Relaxed surfaces of LaCsTh2O6 (P-3m1)

Miller indices refer to the conventional cell with roughly a = 3.9 Å, c = 12.5 Å. A slab's termination, or an adsorbate's site, needn't be the most stable one. Unless it was free, the lattice is the bulk crystal's, which may come from another functional.

A (0001) slab (2 Cs, 2 La, 12 O and 4 Th atoms), relaxed in r2SCAN:
20
Lattice="3.9021 0 0 0 6.7586 0 0 0 29.6405" pbc="T T F"
Cs 0 0.107 8.486
O 1.951 5.757 10.304
O 0 2.178 10.494
Th 0 4.491 11.537
Th 1.951 1.149 11.61
O 1.951 3.436 12.134
O 0 6.712 12.19
O 1.951 1.152 13.83
O 0 4.479 13.795
La 1.951 3.397 14.827
La 0 6.741 14.813
O 0 2.227 15.81
O 1.951 5.659 15.846
O 1.951 3.426 17.451
O 0 6.701 17.507
Th 0 2.23 18.031
Th 1.951 5.647 18.104
O 1.951 1.201 19.147
O 0 4.381 19.336
Cs 1.951 3.272 21.155

A (0001) slab (4 Cs, 4 La, 24 O and 8 Th atoms), relaxed in r2SCAN with the first 26 atoms held:
40
Lattice="3.9021 0 0 0 6.7586 0 0 0 42.9011" pbc="T T F"
O 1.951 1.126 13.822
O 0 4.506 13.822
La 0 0 14.82
La 1.951 3.379 14.82
O 0 2.253 15.819
O 1.951 5.632 15.819
O 0 0 17.462
O 1.951 3.379 17.462
Th 0 2.253 18.042
Th 1.951 5.632 18.042
O 1.951 1.126 19.218
O 0 4.506 19.218
Cs 0 0 21.451
Cs 1.951 3.379 21.451
O 0 2.253 23.683
O 1.951 5.632 23.683
Th 1.951 1.126 24.859
Th 0 4.506 24.859
O 0 0 25.439
O 1.951 3.379 25.439
O 1.951 1.126 27.082
O 0 4.506 27.082
La 0 0 28.081
La 1.951 3.379 28.081
O 0 2.253 29.08
O 1.951 5.632 29.08
Cs 0 0.086 8.498
O 1.951 5.743 10.316
O 0 2.187 10.498
Th 1.951 1.146 11.603
Th 0 4.492 11.56
O 1.951 3.429 12.16
O 0 6.717 12.179
O 1.951 3.421 30.723
O 0 6.709 30.742
Th 0 2.234 31.298
Th 1.951 5.646 31.341
O 1.951 1.192 32.403
O 0 4.395 32.585
Cs 1.951 3.293 34.403
